Relaxed surfaces of SrIr4B4 (P42/n)

Miller indices refer to the conventional cell with roughly a = 7.7 Å, c = 4.0 Å. A slab's termination, or an adsorbate's site, needn't be the most stable one. Unless it was free, the lattice is the bulk crystal's, which may come from another functional.

A (100) slab (32 B, 32 Ir and 8 Sr atoms), relaxed in PBEsol:
72
Lattice="7.6369 0 0 0 7.9186 0 0 0 30.6738" pbc="T T F"
Sr 5.717 6.599 7.795
Ir 2.871 1.445 8.829
Ir 2.896 5.428 8.824
B 0.51 1.438 8.992
Ir 1.06 3.414 9.019
B 0.518 5.391 9.007
Ir 1.049 7.371 8.968
B 3.197 7.403 9.249
B 3.164 3.446 9.301
B 4.534 4.538 9.717
B 4.51 0.593 9.784
B 7.278 2.54 10.217
Ir 6.55 4.555 10.331
B 7.36 6.508 10.265
Ir 6.55 0.565 10.36
Ir 4.628 2.592 10.629
Ir 4.592 6.547 10.698
Sr 1.906 0.988 11.558
Sr 1.916 4.921 11.566
Ir 6.863 2.54 12.368
Ir 6.886 6.493 12.359
Ir 4.876 0.567 12.678
B 4.082 2.557 12.682
Ir 4.883 4.542 12.689
B 4.035 6.508 12.728
B 6.949 0.559 13.166
B 6.948 4.517 13.186
B 0.69 3.38 13.67
B 0.692 7.34 13.671
B 3.59 1.415 14.113
B 3.587 5.367 14.132
Ir 2.766 3.377 14.173
Ir 2.76 7.346 14.191
Ir 0.743 1.402 14.486
Ir 0.745 5.362 14.491
Sr 5.725 2.979 15.34
Sr 5.73 6.938 15.333
Ir 3.074 1.403 16.183
Ir 3.075 5.361 16.188
B 0.232 1.407 16.542
Ir 1.059 3.387 16.482
Ir 1.052 7.337 16.5
B 0.228 5.374 16.561
B 3.127 3.38 17.002
B 3.128 7.339 17.004
B 4.507 0.558 17.488
B 4.506 4.518 17.507
B 7.42 2.548 17.946
Ir 6.572 0.582 17.984
Ir 6.579 4.526 17.996
B 7.374 6.516 17.992
Ir 4.569 2.534 18.315
Ir 4.592 6.499 18.306
Sr 1.902 0.962 19.107
Sr 1.912 4.947 19.116
Ir 6.863 2.588 19.975
Ir 6.827 6.551 20.045
Ir 4.905 0.596 20.342
Ir 4.905 4.524 20.314
B 4.096 2.549 20.409
B 4.178 6.5 20.457
B 6.945 4.552 20.89
B 6.921 0.578 20.957
B 0.622 3.444 21.425
B 0.654 7.405 21.373
B 3.301 1.432 21.666
Ir 2.77 3.412 21.706
B 3.308 5.397 21.681
Ir 2.758 7.374 21.655
Ir 0.922 1.469 21.849
Ir 0.947 5.404 21.845
Sr 5.738 2.64 22.879

A (100) slab (16 B, 16 Ir and 4 Sr atoms), relaxed in PBEsol with the first 14 atoms held:
36
Lattice="3.9593 0 0 0 7.6369 0 0 0 29.818" pbc="T T F"
Ir 1.408 6.889 12.374
B 1.411 4.052 12.727
Ir 3.388 4.872 12.68
B 3.391 6.936 13.194
B 0.568 0.701 13.661
B 2.548 3.585 14.129
Ir 0.571 2.765 14.176
Ir 2.551 0.748 14.481
Sr 0.99 5.728 15.337
Ir 2.551 3.07 16.193
B 2.548 0.233 16.545
Ir 0.571 1.053 16.498
B 0.568 3.118 17.013
B 3.391 4.519 17.479
Sr 1.303 5.696 7.834
Ir 2.515 2.924 8.746
Ir 0.562 1.054 8.938
B 2.542 0.505 8.972
B 0.532 3.173 9.254
B 3.365 4.512 9.773
Ir 3.373 6.55 10.321
B 1.404 7.373 10.286
Ir 1.366 4.584 10.68
Sr 3.002 1.915 11.543
Ir 3.387 6.579 17.981
B 1.405 7.383 17.982
Ir 1.412 4.593 18.288
Sr 2.921 1.915 19.099
Ir 1.375 6.814 20.024
Ir 3.383 4.897 20.275
B 1.423 4.189 20.463
B 3.376 6.922 20.914
B 0.509 0.646 21.332
Ir 0.531 2.755 21.602
B 2.511 3.299 21.647
Ir 2.497 0.943 21.803

A (110) slab (32 B, 32 Ir and 8 Sr atoms), relaxed in PBEsol:
72
Lattice="7.9186 0 0 0 10.8002 0 0 0 26.2002" pbc="T T F"
Sr 1.069 0.055 7.716
Sr 2.89 5.455 7.716
B 1.441 2.775 8.477
B 2.518 8.175 8.477
B 5.407 2.723 8.61
B 6.471 8.123 8.61
Ir 3.388 2.511 9.078
Ir 7.398 2.508 9.095
Ir 0.572 7.911 9.078
Ir 4.48 7.908 9.095
B 3.399 0.619 9.883
B 0.56 6.019 9.883
B 7.377 0.681 10.072
Ir 1.415 4.123 10.135
B 4.501 6.081 10.072
Ir 2.545 9.523 10.135
Ir 5.355 4.121 10.244
Ir 6.523 9.522 10.244
Ir 5.367 1.274 10.523
Ir 6.511 6.674 10.523
B 7.355 4.709 10.578
B 4.523 10.109 10.578
Ir 1.439 1.281 10.685
B 3.374 4.75 10.714
Ir 2.52 6.681 10.685
B 0.585 10.15 10.714
Ir 7.367 2.924 11.82
Ir 4.51 8.324 11.82
Ir 3.373 2.957 11.857
Ir 0.586 8.357 11.857
B 5.359 2.347 12.363
B 6.518 7.747 12.363
B 1.422 2.372 12.486
B 2.537 7.772 12.486
Sr 6.967 0.027 13.122
Sr 0.952 5.373 13.078
Sr 4.911 5.427 13.122
Sr 3.008 10.774 13.078
B 6.496 3.028 13.714
B 5.382 8.428 13.714
B 2.559 3.053 13.837
B 1.4 8.453 13.837
Ir 4.545 2.443 14.343
Ir 7.333 7.843 14.343
Ir 0.551 2.476 14.38
Ir 3.408 7.876 14.38
B 4.545 0.65 15.486
Ir 6.479 4.119 15.515
B 7.333 6.05 15.486
Ir 5.399 9.519 15.515
B 0.564 0.691 15.622
B 3.396 6.091 15.622
Ir 2.551 4.126 15.677
Ir 1.408 9.526 15.677
Ir 2.563 1.279 15.956
Ir 1.396 6.679 15.956
Ir 6.504 1.277 16.065
B 0.541 4.72 16.128
Ir 5.374 6.677 16.065
B 3.418 10.12 16.128
B 4.52 4.781 16.317
B 7.358 10.181 16.317
Ir 0.52 2.892 17.105
Ir 4.531 2.889 17.122
Ir 3.439 8.292 17.105
Ir 7.347 8.289 17.122
B 2.512 2.677 17.591
B 1.448 8.077 17.591
B 6.477 2.625 17.723
B 5.4 8.025 17.723
Sr 6.85 5.345 18.484
Sr 5.028 10.746 18.484

A (130) slab (40 B, 40 Ir and 10 Sr atoms), relaxed in PBEsol:
90
Lattice="3.9593 0 0 0 24.15 0 0 0 26.5891" pbc="T T F"
B 3.439 5.263 7.976
B 0.52 17.338 7.976
B 2.531 9.088 8.069
B 1.429 21.163 8.069
Sr 3.114 2.377 8.262
Ir 0.547 9.631 8.263
Sr 0.845 14.452 8.262
Ir 3.412 21.706 8.263
Ir 1.445 5.226 8.57
Ir 2.501 11.483 8.606
Ir 2.515 17.301 8.57
Ir 1.458 23.558 8.606
Ir 3.401 7.167 8.887
B 1.431 7.887 8.913
Ir 0.558 19.242 8.887
B 2.528 19.962 8.913
B 0.517 11.526 9.18
B 3.442 23.601 9.18
B 0.602 0.593 10.049
B 3.357 12.668 10.049
B 1.442 4 10.197
B 2.517 16.075 10.197
Ir 3.418 4.857 10.498
Ir 0.541 16.932 10.498
Ir 2.596 0.425 10.929
Ir 1.431 6.856 10.87
Sr 2.939 9.645 10.926
Ir 1.364 12.5 10.929
Ir 2.529 18.931 10.87
Sr 1.02 21.72 10.926
Ir 0.586 2.373 11.223
Ir 3.373 14.448 11.223
B 2.566 3.151 11.411
B 1.394 15.226 11.411
B 3.406 6.657 11.639
B 0.553 18.732 11.639
B 0.582 7.816 12.547
B 3.377 19.891 12.547
B 1.402 11.321 12.696
B 2.557 23.396 12.696
Ir 0.586 0.038 12.921
Ir 3.374 12.113 12.921
Ir 2.562 2.051 13.234
Ir 1.397 14.126 13.234
Sr 1.033 4.83 13.295
Sr 2.926 16.905 13.295
Ir 2.562 7.609 13.355
Ir 1.397 19.684 13.355
Ir 0.586 9.622 13.668
Ir 3.374 21.697 13.668
B 2.557 10.414 13.893
B 1.402 22.489 13.893
B 0.582 1.844 14.042
B 3.377 13.919 14.042
B 3.406 3.003 14.95
B 0.553 15.078 14.95
B 2.566 6.509 15.179
B 1.394 18.584 15.179
Ir 0.586 7.287 15.366
Ir 3.373 19.362 15.366
Sr 2.939 0.015 15.663
Ir 1.431 2.804 15.719
Ir 2.596 9.235 15.66
Sr 1.02 12.09 15.663
Ir 2.529 14.879 15.719
Ir 1.364 21.31 15.66
Ir 3.418 4.803 16.091
Ir 0.541 16.878 16.091
B 1.442 5.66 16.392
B 2.517 17.735 16.392
B 0.602 9.067 16.54
B 3.357 21.142 16.54
B 3.442 10.209 17.409
B 0.517 22.284 17.409
B 1.431 1.773 17.676
Ir 3.401 2.493 17.702
B 2.528 13.848 17.676
Ir 0.558 14.568 17.702
Ir 1.445 4.434 18.019
Ir 1.458 10.252 17.984
Ir 2.515 16.509 18.019
Ir 2.501 22.327 17.984
Ir 0.547 0.029 18.326
Sr 3.114 7.283 18.327
Ir 3.412 12.104 18.326
Sr 0.845 19.358 18.327
B 2.531 0.572 18.52
B 1.429 12.647 18.52
B 3.439 4.397 18.613
B 0.52 16.472 18.613

A (310) slab (40 B, 40 Ir and 10 Sr atoms), relaxed in PBEsol:
90
Lattice="3.9593 0 0 0 24.15 0 0 0 26.5857" pbc="T T F"
B 1.423 0.863 8.06
Ir 1.479 8.538 8.118
B 2.536 12.938 8.06
Ir 2.48 20.613 8.118
B 3.465 8.982 8.228
B 0.494 21.057 8.228
Sr 2.744 3.687 8.409
B 0.58 10.39 8.438
Sr 1.215 15.762 8.409
B 3.379 22.465 8.438
Ir 3.403 0.476 8.456
Ir 0.556 12.551 8.456
Ir 3.438 6.841 8.709
Ir 0.521 18.916 8.709
B 1.457 6.401 8.889
B 2.502 18.476 8.889
Ir 2.576 10.799 9.171
Ir 1.384 22.874 9.171
Ir 1.409 1.379 10.146
Ir 2.551 13.454 10.146
B 2.557 5.995 10.355
B 1.402 18.07 10.355
Ir 0.592 5.253 10.681
Ir 3.367 17.328 10.681
B 0.57 3.174 10.842
B 3.389 15.249 10.842
B 3.395 1.69 10.87
Sr 0.893 8.479 10.942
B 0.565 13.765 10.87
Sr 3.066 20.554 10.942
Ir 0.582 11.647 11.1
Ir 3.377 23.722 11.1
B 2.565 10.864 11.316
B 1.394 22.939 11.316
Ir 2.564 3.478 11.62
Ir 1.396 15.553 11.62
Ir 2.544 6.198 12.499
Ir 1.416 18.273 12.499
B 1.42 10.85 12.84
B 2.539 22.925 12.84
B 0.572 6.52 13.244
Ir 3.382 10.104 13.163
B 3.388 18.595 13.244
Ir 0.577 22.179 13.163
Sr 1.042 1.207 13.293
B 3.388 7.97 13.341
Sr 2.917 13.282 13.293
B 0.572 20.045 13.341
Ir 0.577 4.386 13.423
Ir 3.382 16.461 13.423
B 2.539 3.64 13.746
B 1.42 15.715 13.746
Ir 1.416 8.292 14.087
Ir 2.544 20.367 14.087
Ir 1.396 11.012 14.965
Ir 2.564 23.087 14.965
B 1.394 3.626 15.27
B 2.565 15.701 15.27
Ir 3.377 2.843 15.485
Ir 0.582 14.918 15.485
Sr 3.066 6.011 15.644
Sr 0.893 18.086 15.644
B 3.395 0.725 15.716
B 3.389 11.316 15.743
B 0.565 12.8 15.716
B 0.57 23.391 15.743
Ir 3.367 9.237 15.905
Ir 0.592 21.312 15.905
B 1.402 8.495 16.23
B 2.557 20.57 16.23
Ir 1.409 1.036 16.439
Ir 2.551 13.111 16.439
Ir 1.384 3.691 17.415
Ir 2.576 15.766 17.415
B 2.502 8.089 17.696
B 1.457 20.164 17.696
Ir 0.521 7.649 17.876
Ir 3.438 19.724 17.876
Ir 3.403 1.939 18.129
B 3.379 4.1 18.147
Ir 0.556 14.014 18.129
B 0.58 16.175 18.147
Sr 1.215 10.803 18.177
Sr 2.744 22.878 18.177
B 0.494 5.508 18.357
B 3.465 17.583 18.357
B 1.423 1.552 18.526
Ir 2.48 5.952 18.467
B 2.536 13.627 18.526
Ir 1.479 18.027 18.467
